Relaxed structures from a DFT study of a recoiling Si atom in Si3N4; β-Si3N4 structure, bonded to 4 N, 182-atom cell at 0 K, 55° from pointing at a bonded neighbour, on a line that passes 0.9 Å from the N atom 3.2 Å ahead

They can include metastable forms, forms that only their symmetry keeps from distorting, and reference structures, such as a clean host or a free molecule. Many lattices were held, and may come from another functional. Learned potentials proposed many of the starting structures, and made any amorphous part.

A supercell after a recoil (104 N and 78 Si atoms), relaxed in r2SCAN:
182
Lattice="11.4032 6.5836 0 11.4032 -6.5836 2.9051 7.6021 0 -11.6204" pbc="T T T"
N 12.636 -0.304 -10.899
Si 9.842 1.044 -10.914
Si 12.806 1.423 -10.908
N 11.221 2.086 -10.909
N 16.054 2.069 -10.91
Si 18.607 3.83 -10.896
N 20.198 4.522 -10.9
N 13.937 -2.34 -9.482
N 18.833 -2.29 -9.499
Si 9.637 -1.618 -9.461
Si 12.61 -1.267 -9.466
N 13.646 1.876 -9.462
Si 15.249 2.542 -9.454
N 15.015 4.254 -9.466
Si 16.357 5.317 -9.503
N 11.223 -2.299 -9.395
Si 17.213 -1.63 -9.358
Si 20.188 -1.239 -9.41
N 9.845 0.093 -9.45
N 17.435 0.107 -9.441
N 21.263 1.886 -9.393
Si 22.844 2.564 -9.425
N 17.802 4.382 -9.433
Si 14.888 -2.83 -8.099
N 16.349 -2.196 -8.102
Si 16.645 -5.151 -8.015
N 15.021 -4.556 -7.967
N 19.846 -4.572 -8.026
Si 22.397 -2.776 -7.988
N 24.005 -2.115 -8.023
N 12.675 -0.284 -8.005
N 20.268 -0.281 -7.969
N 27.804 -0.306 -8.022
Si 25.1 0.961 -8.009
Si 9.832 1.061 -8.013
Si 12.809 1.46 -8.013
N 23.729 2.05 -8.008
N 11.213 2.087 -7.99
N 16.047 2.098 -8.014
N 18.817 2.121 -8.027
Si 18.602 3.799 -8.007
N 20.191 4.53 -8.007
Si 17.436 1 -7.93
Si 20.403 1.441 -7.929
N 17.522 -4.834 -6.562
Si 19.056 -3.971 -6.571
Si 12.331 -3.598 -6.62
N 13.78 -2.502 -6.553
N 18.88 -2.38 -6.584
Si 24.807 -1.721 -6.563
Si 9.623 -1.574 -6.612
Si 20.107 -1.346 -6.569
N 25.057 0.003 -6.552
N 13.631 1.9 -6.554
Si 15.25 2.531 -6.555
N 11.235 -2.246 -6.524
N 21.67 -2.226 -6.543
Si 12.609 -1.116 -6.54
N 9.825 0.108 -6.524
N 17.38 0.158 -6.545
N 15.031 4.252 -6.53
N 17.846 4.402 -6.544
Si 13.425 4.872 -6.518
Si 16.37 5.311 -6.506
N 21.066 1.914 -6.385
Si 16.706 -5.055 -5.114
N 19.839 -4.559 -5.083
N 15.048 -4.536 -5.104
N 12.077 -4.278 -5.082
Si 14.833 -2.838 -5.089
Si 22.391 -2.771 -5.101
N 8.964 -2.263 -5.093
N 24.014 -2.134 -5.073
N 20.163 -0.422 -5.087
N 5.009 -0.307 -5.08
N 12.725 -0.241 -5.078
N 27.537 -0.248 -5.09
Si 25.766 0.527 -5.096
Si 17.299 0.965 -5.148
Si 9.835 1.083 -5.087
Si 20.109 1.227 -5.094
Si 12.831 1.515 -5.079
N 8.444 2.08 -5.086
N 11.217 2.101 -5.079
N 15.961 2.08 -5.062
Si 21.755 2.85 -5.099
Si 10.984 3.819 -5.087
Si 18.566 3.752 -5.089
N 12.589 4.484 -5.066
N 18.653 2.079 -5.039
N 16.22 -2.106 -4.915
N 21.084 1.91 -3.794
Si 19.054 -4.004 -3.655
Si 17.175 -1.621 -3.69
N 17.502 -4.786 -3.635
N 13.746 -2.503 -3.59
N 18.776 -2.323 -3.589
N 21.587 -2.296 -3.634
N 11.221 -2.231 -3.649
Si 9.611 -1.569 -3.567
Si 20.153 -1.305 -3.637
Si 5.007 -1.242 -3.619
Si 12.582 -1.105 -3.617
N 25.086 0.017 -3.616
N 9.807 0.12 -3.638
N 17.378 0.101 -3.623
N 6.06 1.863 -3.639
N 13.625 1.926 -3.603
Si 7.633 2.598 -3.641
Si 15.229 2.588 -3.613
N 10.19 4.322 -3.638
N 15.034 4.303 -3.614
N 17.855 4.374 -3.648
Si 13.436 4.948 -3.618
Si 12.3 -3.591 -3.544
Si 20.422 1.45 -2.257
Si 13.709 -5.599 -2.171
Si 16.651 -5.176 -2.186
N 12.337 -4.525 -2.156
N 15.053 -4.514 -2.215
Si 7.209 -2.776 -2.175
N 8.798 -2.061 -2.17
N 16.367 -2.045 -2.156
N 5.037 -0.297 -2.177
N 12.679 -0.26 -2.159
N 20.243 -0.287 -2.222
Si 17.439 1.049 -2.2
Si 9.833 1.078 -2.16
Si 5.213 1.426 -2.184
N 8.435 2.08 -2.19
N 11.209 2.113 -2.183
N 16.04 2.09 -2.169
N 18.818 2.104 -2.174
Si 10.998 3.831 -2.183
N 12.594 4.507 -2.176
Si 14.85 -2.803 -2.132
Si 12.81 1.485 -2.143
N 11.247 -2.287 -0.794
Si 20.192 -1.226 -0.758
N 21.269 1.871 -0.788
N 13.621 -6.501 -0.721
Si 11.442 -4.011 -0.738
N 6.405 -2.27 -0.738
N 14.001 -2.287 -0.72
N 18.816 -2.277 -0.734
Si 9.646 -1.608 -0.705
Si 17.219 -1.6 -0.73
Si 5.008 -1.253 -0.728
Si 12.621 -1.241 -0.695
N 2.238 0.092 -0.746
N 9.846 0.116 -0.733
N 17.416 0.118 -0.73
N 6.051 1.869 -0.735
N 13.645 1.902 -0.696
Si 7.637 2.569 -0.73
Si 15.244 2.576 -0.71
N 10.202 4.328 -0.731
N 15.03 4.291 -0.711
Si 13.439 4.963 -0.73
Si 13.638 -5.529 0.724
N 12.242 -4.513 0.707
N 15.023 -4.492 0.704
Si 7.24 -2.759 0.719
Si 14.806 -2.774 0.743
N 8.81 -2.051 0.702
N 16.394 -2.084 0.717
N 12.654 -0.286 0.737
N 20.23 -0.296 0.696
Si 17.455 1.06 0.718
Si 20.431 1.429 0.691
N 11.224 2.119 0.731
N 16.036 2.062 0.739
N 18.837 2.1 0.72
Si 9.858 1.042 0.754
Si 12.817 1.44 0.769
N 9.875 -4.75 2.141
Si 20.196 -1.244 2.146
Si 11.441 -3.996 2.177
N 13.997 -2.273 2.18
N 18.832 -2.303 2.158
Si 17.236 -1.651 2.157
N 17.411 0.071 2.151
